Relaxed structures from a DFT study of interstitial C at the coincidence interface of B20 CoSi(001) with Ti(0001)

They can include metastable forms and reference structures, such as a clean host or a free molecule. Learned potentials proposed many of the starting structures, and made any amorphous part.

A slab (CCo72Si72Ti60, net moment 21.4 μB), relaxed in r2SCAN with the first 39 atoms held:
205
Lattice="8.7644 0 0 -4.3822 13.1466 0 0 0 33.56" pbc="T T F"
Ti 4.428 11.947 12.849
Ti 0.111 4.222 12.916
Ti 4.551 6.603 12.919
Ti 4.497 1.356 13.08
Ti 0.084 9.249 13.068
Ti 2.911 4.484 13.382
Ti -1.334 6.698 13.352
Ti -2.708 9.281 13.414
Ti 7.466 1.507 13.534
Ti 1.796 1.921 13.504
Ti 6.134 4.07 13.548
Ti 3.014 9.566 13.54
Ti 1.827 7.018 13.574
Ti 1.752 12.111 13.559
Ti -1.797 12.254 13.624
Si -0.18 3.221 15.232
Si 4.22 3.202 15.201
Co 0.727 5.451 15.152
Co 5.112 5.558 15.16
Si 4.209 7.787 15.181
Co 0.829 9.996 15.248
Co 0.681 0.978 15.3
Co 5.21 1.097 15.277
Si -0.12 7.792 15.267
Co 5.079 10.062 15.31
Si 4.046 12.08 15.295
Si -0.081 12.095 15.434
Si 2.914 1.052 15.899
Si -1.48 5.448 15.858
Si 2.891 5.506 15.888
Si -1.456 9.915 15.897
Co 2.01 3.299 16.046
Co -2.36 7.752 16.024
Co 6.377 3.297 16.123
Co 2.012 7.764 16.122
Si 7.277 1.048 16.164
Si 2.903 9.891 16.159
Co -2.349 12.098 16.213
Co 1.991 12.1 16.318
Ti 4.347 3.05 6.424
Ti 0.051 0.375 6.539
Ti 5.745 0.559 6.474
Ti 1.384 3.14 6.476
Ti 0.091 5.667 6.495
Ti 5.755 5.804 6.458
Ti 4.442 8.304 6.524
Ti 1.349 8.407 6.518
Ti 7.409 3.192 6.583
Ti 0.035 10.923 6.564
Ti -3.037 11.025 6.554
Ti 2.959 0.498 6.743
Ti 3.026 5.885 6.783
Ti -1.365 8.507 6.816
Ti 2.997 11.134 6.856
C 5.84 2.284 7.571
Ti 2.911 3.918 8.647
Ti -1.442 6.477 8.603
Ti 7.315 1.273 8.669
Ti 1.348 1.543 8.693
Ti 5.715 4.09 8.661
Ti 1.292 6.803 8.688
Ti 2.931 9.098 8.655
Ti -3.088 9.43 8.715
Ti -1.461 11.749 8.709
Ti 1.276 12.054 8.752
Ti 0.157 4.179 8.944
Ti 4.498 1.523 9.019
Ti 4.599 6.811 8.963
Ti 0.181 9.47 9.035
Ti 4.564 12.076 9.045
Ti 2.845 5.716 10.859
Ti -1.57 8.26 10.916
Ti 2.757 10.918 10.921
Ti 2.795 0.405 11.041
Ti 7.209 3.024 10.995
Ti 6.231 0.418 11.132
Ti 1.822 3.106 11.051
Ti 6.25 5.613 11.059
Ti 0.201 6.139 11.099
Ti 1.822 8.339 11.117
Ti -2.559 10.914 11.137
Ti 0.162 0.889 11.154
Ti 4.477 3.478 11.178
Ti 4.474 8.733 11.153
Ti 0.09 11.399 11.258
Co 4.208 6.795 17.34
Co -0.154 2.401 17.425
Co 4.192 2.366 17.384
Si 0.703 4.635 17.39
Si 5.064 4.641 17.4
Co -0.188 6.769 17.355
Si 5.096 9.033 17.445
Si 0.698 0.236 17.531
Si 5.06 0.257 17.549
Si 0.688 9.016 17.477
Co -0.199 11.127 17.488
Co 4.214 11.191 17.508
Si 2.067 2.446 18.24
Si 2.067 6.809 18.227
Si 6.438 6.813 18.188
Si 6.437 2.445 18.282
Co -1.435 4.572 18.285
Co 2.941 4.585 18.274
Co -1.449 8.947 18.325
Co 2.948 8.951 18.348
Si -2.322 11.182 18.319
Co 2.942 0.196 18.366
Co 7.321 0.207 18.408
Si 2.07 11.191 18.373
Co 0.751 1.141 19.632
Co 5.109 1.138 19.64
Si 4.243 3.276 19.64
Co 0.738 5.498 19.564
Co 5.125 5.504 19.559
Si -0.134 7.624 19.634
Si 4.263 7.63 19.637
Co 0.734 9.861 19.635
Co 5.122 9.864 19.631
Si -0.128 3.276 19.65
Si -0.137 12.021 19.705
Si 4.26 12.028 19.71
Si -1.501 5.454 20.439
Si 2.885 5.455 20.439
Si 2.876 1.08 20.496
Si 7.259 1.083 20.508
Co 2.017 3.323 20.513
Co 6.389 3.32 20.516
Co -2.371 7.678 20.507
Co 2.008 7.678 20.508
Si -1.499 9.816 20.483
Si 2.886 9.816 20.498
Co -2.368 12.072 20.552
Co 2.007 12.074 20.566
Co -0.182 2.403 21.804
Co 4.195 2.404 21.805
Si 0.69 4.637 21.837
Si 5.07 4.637 21.837
Co -0.186 6.764 21.791
Co 4.199 6.764 21.789
Co -0.189 11.143 21.825
Co 4.197 11.147 21.826
Si 0.69 0.255 21.87
Si 5.066 0.255 21.874
Si 0.691 8.998 21.859
Si 5.076 8.999 21.858
Co 2.928 0.206 22.737
Co 7.312 0.206 22.737
Si 2.057 2.449 22.665
Si 6.439 2.45 22.667
Co -1.451 4.587 22.711
Co 2.93 4.587 22.712
Si 2.061 6.817 22.654
Si 6.443 6.817 22.654
Co -1.454 8.959 22.727
Co 2.929 8.958 22.728
Si -2.322 11.201 22.682
Si 2.06 11.2 22.686
Co 0.748 1.135 24.005
Co 5.13 1.135 24.005
Co 0.747 5.511 23.989
Co 5.129 5.511 23.989
Co 0.747 9.888 24.005
Co 5.13 9.889 24.004
Si -0.143 3.272 24.067
Si 4.238 3.273 24.067
Si -0.142 7.644 24.064
Si 4.241 7.644 24.064
Si -0.143 12.032 24.079
Si 4.24 12.032 24.079
Si 2.872 1.067 24.889
Si 7.254 1.067 24.89
Co 1.991 3.296 24.891
Co 6.374 3.296 24.891
Si -1.51 5.447 24.876
Si 2.873 5.447 24.876
Co -2.39 7.671 24.889
Co 1.991 7.672 24.889
Si -1.508 9.826 24.888
Si 2.875 9.825 24.888
Co -2.39 12.056 24.901
Co 1.992 12.056 24.901
Co -0.149 2.364 26.171
Co 4.233 2.364 26.171
Co -0.148 6.74 26.167
Co 4.234 6.741 26.166
Co -0.148 11.123 26.178
Co 4.234 11.123 26.177
Si 0.721 0.216 26.438
Si 5.103 0.216 26.438
Si 0.723 4.598 26.432
Si 5.105 4.598 26.431
Si 0.724 8.974 26.435
Si 5.106 8.975 26.434
Co 2.91 0.155 27.013
Co 7.292 0.155 27.013
Co -1.471 4.538 27.005
Co 2.911 4.538 27.005
Co -1.471 8.915 27.01
Co 2.912 8.915 27.01
Si 2.091 2.366 27.056
Si 6.473 2.366 27.056
Si 2.092 6.743 27.052
Si 6.474 6.743 27.051
Si -2.29 11.124 27.061
Si 2.092 11.124 27.061

A slab (CCo72Si72Ti60, net moment 21.3 μB), relaxed in r2SCAN with the first 39 atoms held:
205
Lattice="8.7644 0 0 -4.3822 13.1466 0 0 0 33.56" pbc="T T F"
Ti 4.428 11.947 12.849
Ti 0.111 4.222 12.916
Ti 4.551 6.603 12.919
Ti 4.497 1.356 13.08
Ti 0.084 9.249 13.068
Ti 2.911 4.484 13.382
Ti -1.334 6.698 13.352
Ti -2.708 9.281 13.414
Ti 7.466 1.507 13.534
Ti 1.796 1.921 13.504
Ti 6.134 4.07 13.548
Ti 3.014 9.566 13.54
Ti 1.827 7.018 13.574
Ti 1.752 12.111 13.559
Ti -1.797 12.254 13.624
Si -0.18 3.221 15.232
Si 4.22 3.202 15.201
Co 0.727 5.451 15.152
Co 5.112 5.558 15.16
Si 4.209 7.787 15.181
Co 0.829 9.996 15.248
Co 0.681 0.978 15.3
Co 5.21 1.097 15.277
Si -0.12 7.792 15.267
Co 5.079 10.062 15.31
Si 4.046 12.08 15.295
Si -0.081 12.095 15.434
Si 2.914 1.052 15.899
Si -1.48 5.448 15.858
Si 2.891 5.506 15.888
Si -1.456 9.915 15.897
Co 2.01 3.299 16.046
Co -2.36 7.752 16.024
Co 6.377 3.297 16.123
Co 2.012 7.764 16.122
Si 7.277 1.048 16.164
Si 2.903 9.891 16.159
Co -2.349 12.098 16.213
Co 1.991 12.1 16.318
Ti 5.706 0.49 6.543
Ti 4.42 2.983 6.549
Ti 1.333 3.102 6.509
Ti 0.042 5.63 6.517
Ti 5.709 5.732 6.497
Ti 4.403 8.275 6.531
Ti 1.312 8.392 6.52
Ti -3.071 11.03 6.546
Ti 0.017 0.374 6.559
Ti -0.002 10.911 6.574
Ti 2.995 0.576 6.847
Ti 7.38 3.212 6.824
Ti 2.995 5.842 6.835
Ti -1.396 8.486 6.839
Ti 2.966 11.115 6.87
Ti 2.922 3.811 8.638
Ti -1.467 6.446 8.614
Ti 7.284 1.191 8.663
Ti 1.275 1.521 8.723
Ti 5.654 4.148 8.716
Ti 1.261 6.805 8.693
Ti 2.907 9.075 8.659
Ti -3.117 9.431 8.713
Ti -1.491 11.727 8.709
Ti 1.232 12.061 8.757
Ti 4.553 1.542 9.046
Ti 0.187 4.185 8.986
Ti 4.595 6.81 8.977
Ti 0.17 9.468 9.046
Ti 4.543 12.067 9.052
Ti 2.837 5.694 10.828
Ti 7.205 3.01 10.927
Ti -1.581 8.262 10.908
Ti 2.744 10.91 10.914
Ti 2.799 0.409 11.008
Ti 6.251 0.415 11.147
Ti 1.845 3.098 11.075
Ti 6.257 5.614 11.08
Ti 0.2 6.15 11.116
Ti 1.826 8.333 11.124
Ti -2.557 10.915 11.139
Ti 0.167 0.892 11.168
Ti 4.497 3.49 11.217
Ti 4.471 8.74 11.163
Ti 0.088 11.41 11.271
Co 4.208 6.796 17.339
Co -0.154 2.399 17.425
Co 4.192 2.365 17.384
Si 0.703 4.635 17.388
Si 5.064 4.641 17.398
Co -0.187 6.77 17.354
Si 5.097 9.035 17.445
Si 0.698 0.236 17.532
Si 0.689 9.018 17.478
Co -0.198 11.128 17.489
Co 4.213 11.191 17.509
Si 5.06 0.256 17.55
Si 2.066 2.444 18.239
Si 2.068 6.81 18.225
Si 6.44 6.815 18.186
Si 6.436 2.443 18.28
Co -1.436 4.572 18.282
Co 2.941 4.585 18.271
Co -1.448 8.95 18.325
Co 2.948 8.954 18.349
Si -2.321 11.183 18.32
Co 2.942 0.195 18.369
Co 7.32 0.205 18.41
Si 2.07 11.193 18.376
Co 0.748 1.137 19.635
Co 5.11 1.135 19.644
Si -0.13 3.275 19.647
Si 4.242 3.274 19.636
Co 0.738 5.498 19.56
Co 5.125 5.504 19.555
Si -0.132 7.628 19.631
Si 4.264 7.632 19.633
Co 0.736 9.865 19.638
Co 5.123 9.867 19.633
Si -0.135 12.022 19.71
Si 4.259 12.027 19.715
Si -1.499 5.456 20.432
Si 2.884 5.456 20.431
Si 2.874 1.078 20.497
Si 7.257 1.079 20.512
Co 2.015 3.321 20.505
Co 6.389 3.317 20.511
Co -2.368 7.682 20.5
Co 2.009 7.682 20.504
Si -1.495 9.82 20.485
Si 2.887 9.819 20.502
Co -2.367 12.071 20.555
Co 2.009 12.073 20.578
Co -0.185 2.401 21.801
Co 4.198 2.404 21.8
Si 0.689 4.638 21.826
Si 5.071 4.639 21.823
Co -0.181 6.768 21.783
Co 4.201 6.768 21.779
Co -0.179 11.147 21.837
Co 4.196 11.146 21.837
Si 0.685 0.249 21.873
Si 5.063 0.254 21.881
Si 0.697 9.002 21.864
Si 5.078 9 21.854
Si 2.063 6.816 22.644
Si 6.448 6.818 22.639
Co 2.926 0.207 22.742
Si 2.051 2.447 22.655
Si 6.434 2.449 22.662
Co -1.451 4.586 22.698
Co 2.926 4.586 22.694
Co -1.447 8.962 22.728
Co 2.931 8.958 22.735
Si -2.317 11.204 22.684
Si 2.064 11.199 22.716
Co 7.305 0.196 22.756
Co 0.736 1.133 24.004
Co 5.12 1.139 24.024
Si 4.243 3.29 24.037
Co 0.754 5.508 23.98
Co 5.136 5.512 23.972
Si 4.254 7.642 24.048
Co 0.76 9.886 24.031
Co 5.145 9.885 23.999
Si -0.143 3.278 24.059
Si -0.13 7.643 24.056
Si -0.136 12.031 24.091
Si 4.241 12.022 24.088
Si 2.846 1.082 24.878
Si 7.264 1.087 24.87
Co 1.988 3.3 24.89
Co 6.379 3.317 24.876
Si 2.879 5.439 24.857
Si -1.504 5.453 24.858
Co -2.373 7.667 24.867
Co 2.001 7.663 24.883
Si -1.503 9.82 24.888
Si 2.885 9.809 24.909
Co -2.387 12.06 24.909
Co 2.01 12.031 25.006
Co 4.238 6.733 26.14
Co -0.158 2.365 26.178
Co 4.185 2.443 26.157
Co -0.141 6.732 26.155
Co -0.173 11.14 26.215
Co 4.29 11.087 26.178
Si 5.059 0.473 26.31
Si 0.706 0.217 26.437
Si 0.726 4.595 26.436
Si 5.117 4.625 26.433
Si 5.152 8.928 26.42
Si 0.758 8.931 26.46
Co 2.879 0.169 27.006
Co 7.272 0.191 26.995
Co 2.912 4.547 27.002
Co -1.462 4.574 26.998
Si 2.077 6.702 27.037
Si 6.478 6.754 27.041
Co 2.964 8.794 27.023
Co -1.445 8.907 27.005
Si 2.066 2.396 27.072
Si 6.468 2.454 27.065
Si -2.308 11.106 27.071
C 1.292 12.115 27.076
Si 2.494 10.868 27.434

A slab (Co72Si72Ti60, net moment 20.7 μB), relaxed in r2SCAN with the first 39 atoms held:
204
Lattice="8.7644 0 0 -4.3822 13.1466 0 0 0 33.56" pbc="T T F"
Ti 4.428 11.947 12.849
Ti 0.111 4.222 12.916
Ti 4.551 6.603 12.919
Ti 4.497 1.356 13.08
Ti 0.084 9.249 13.068
Ti 2.911 4.484 13.382
Ti -1.334 6.698 13.352
Ti -2.708 9.281 13.414
Ti 7.466 1.507 13.534
Ti 1.796 1.921 13.504
Ti 6.134 4.07 13.548
Ti 3.014 9.566 13.54
Ti 1.827 7.018 13.574
Ti 1.752 12.111 13.559
Ti -1.797 12.254 13.624
Si -0.18 3.221 15.232
Si 4.22 3.202 15.201
Co 0.727 5.451 15.152
Co 5.112 5.558 15.16
Si 4.209 7.787 15.181
Co 0.829 9.996 15.248
Co 0.681 0.978 15.3
Co 5.21 1.097 15.277
Si -0.12 7.792 15.267
Co 5.079 10.062 15.31
Si 4.046 12.08 15.295
Si -0.081 12.095 15.434
Si 2.914 1.052 15.899
Si -1.48 5.448 15.858
Si 2.891 5.506 15.888
Si -1.456 9.915 15.897
Co 2.01 3.299 16.046
Co -2.36 7.752 16.024
Co 6.377 3.297 16.123
Co 2.012 7.764 16.122
Si 7.277 1.048 16.164
Si 2.903 9.891 16.159
Co -2.349 12.098 16.213
Co 1.991 12.1 16.318
Ti 5.712 0.485 6.541
Ti 4.425 2.978 6.545
Ti 1.339 3.1 6.506
Ti 0.04 5.627 6.515
Ti 5.709 5.727 6.494
Ti 4.408 8.273 6.527
Ti 1.314 8.389 6.519
Ti -3.065 11.029 6.541
Ti 0.025 0.37 6.554
Ti 0.004 10.907 6.569
Ti 2.999 0.574 6.841
Ti 7.383 3.206 6.817
Ti 2.993 5.837 6.829
Ti -1.396 8.483 6.831
Ti 2.97 11.112 6.862
Ti 2.928 3.809 8.635
Ti -1.467 6.446 8.61
Ti 7.289 1.189 8.659
Ti 1.279 1.52 8.719
Ti 5.66 4.144 8.713
Ti 1.262 6.801 8.691
Ti 2.909 9.073 8.655
Ti -3.115 9.431 8.708
Ti -1.486 11.726 8.704
Ti 1.238 12.056 8.753
Ti 4.557 1.537 9.041
Ti 0.189 4.182 8.98
Ti 4.594 6.808 8.97
Ti 0.17 9.465 9.042
Ti 4.546 12.065 9.045
Ti 2.836 5.693 10.826
Ti 7.206 3.009 10.926
Ti -1.581 8.261 10.907
Ti 2.747 10.909 10.913
Ti 2.802 0.409 11.006
Ti 6.251 0.414 11.145
Ti 1.844 3.097 11.072
Ti 6.254 5.613 11.078
Ti 0.197 6.147 11.111
Ti 1.824 8.332 11.121
Ti -2.557 10.914 11.136
Ti 0.168 0.89 11.163
Ti 4.497 3.487 11.213
Ti 4.47 8.738 11.158
Ti 0.089 11.408 11.266
Co 4.209 6.795 17.34
Co -0.153 2.4 17.425
Co 4.193 2.366 17.384
Si 0.704 4.635 17.391
Si 5.065 4.641 17.401
Co -0.187 6.769 17.355
Si 5.097 9.033 17.445
Si 0.699 0.236 17.531
Si 5.061 0.257 17.55
Si 0.688 9.016 17.478
Co -0.198 11.127 17.488
Co 4.214 11.191 17.508
Si 2.067 2.446 18.241
Si 2.068 6.808 18.227
Si 6.439 6.813 18.188
Si 6.438 2.444 18.282
Co -1.435 4.572 18.285
Co 2.942 4.585 18.274
Co -1.448 8.946 18.325
Co 2.949 8.951 18.348
Si -2.321 11.181 18.319
Co 2.943 0.195 18.367
Co 7.322 0.207 18.408
Si 2.071 11.191 18.373
Co 0.752 1.14 19.632
Co 5.111 1.137 19.641
Si 4.245 3.276 19.64
Co 0.739 5.498 19.565
Co 5.126 5.503 19.559
Si -0.133 7.624 19.634
Si 4.264 7.63 19.637
Co 0.736 9.86 19.635
Co 5.123 9.864 19.632
Si -0.127 3.276 19.651
Si -0.135 12.021 19.705
Si 4.261 12.027 19.711
Si -1.499 5.453 20.44
Si 2.886 5.454 20.439
Si 2.877 1.079 20.497
Si 7.26 1.082 20.509
Co 2.018 3.323 20.513
Co 6.391 3.319 20.517
Co -2.369 7.677 20.507
Co 2.01 7.677 20.509
Si -1.497 9.815 20.483
Si 2.888 9.815 20.498
Co -2.367 12.072 20.552
Co 2.008 12.074 20.566
Co -0.18 2.402 21.804
Co 4.197 2.403 21.805
Si 0.692 4.636 21.837
Si 5.072 4.636 21.837
Co -0.183 6.763 21.791
Co 4.201 6.763 21.789
Co -0.187 11.142 21.825
Co 4.199 11.146 21.827
Si 0.692 0.254 21.871
Si 5.068 0.254 21.875
Si 0.693 8.997 21.86
Si 5.078 8.998 21.859
Co 2.929 0.204 22.736
Co 7.314 0.205 22.737
Si 2.059 2.448 22.666
Si 6.44 2.449 22.667
Co -1.449 4.586 22.711
Co 2.933 4.586 22.712
Si 2.063 6.816 22.654
Si 6.445 6.816 22.654
Co -1.452 8.958 22.727
Co 2.932 8.957 22.729
Si -2.32 11.2 22.683
Si 2.062 11.199 22.687
Co 0.751 1.133 24.006
Co 5.132 1.133 24.006
Co 0.75 5.51 23.99
Co 5.132 5.51 23.99
Co 0.75 9.887 24.005
Co 5.132 9.887 24.005
Si -0.141 3.271 24.067
Si 4.241 3.272 24.068
Si -0.139 7.643 24.065
Si 4.244 7.643 24.065
Si -0.141 12.03 24.08
Si 4.243 12.031 24.08
Si 2.875 1.066 24.89
Si 7.257 1.066 24.891
Co 1.994 3.295 24.892
Co 6.376 3.295 24.892
Si -1.506 5.446 24.876
Si 2.875 5.446 24.877
Co -2.387 7.67 24.889
Co 1.994 7.671 24.889
Si -1.505 9.824 24.888
Si 2.877 9.825 24.889
Co -2.388 12.054 24.902
Co 1.993 12.055 24.903
Co -0.147 2.363 26.172
Co 4.236 2.363 26.173
Co -0.145 6.739 26.167
Co 4.237 6.739 26.167
Co -0.146 11.12 26.18
Co 4.237 11.122 26.178
Si 0.723 0.215 26.437
Si 5.106 0.214 26.441
Si 0.726 4.596 26.432
Si 5.109 4.596 26.433
Si 0.727 8.973 26.436
Si 5.109 8.973 26.433
Co 2.912 0.153 27.013
Co 7.294 0.155 27.015
Co -1.468 4.537 27.006
Co 2.914 4.537 27.006
Co -1.468 8.914 27.009
Co 2.915 8.913 27.01
Si 2.094 2.364 27.056
Si 6.476 2.365 27.057
Si 2.095 6.742 27.052
Si 6.477 6.742 27.052
Si -2.288 11.122 27.062
Si 2.096 11.123 27.063
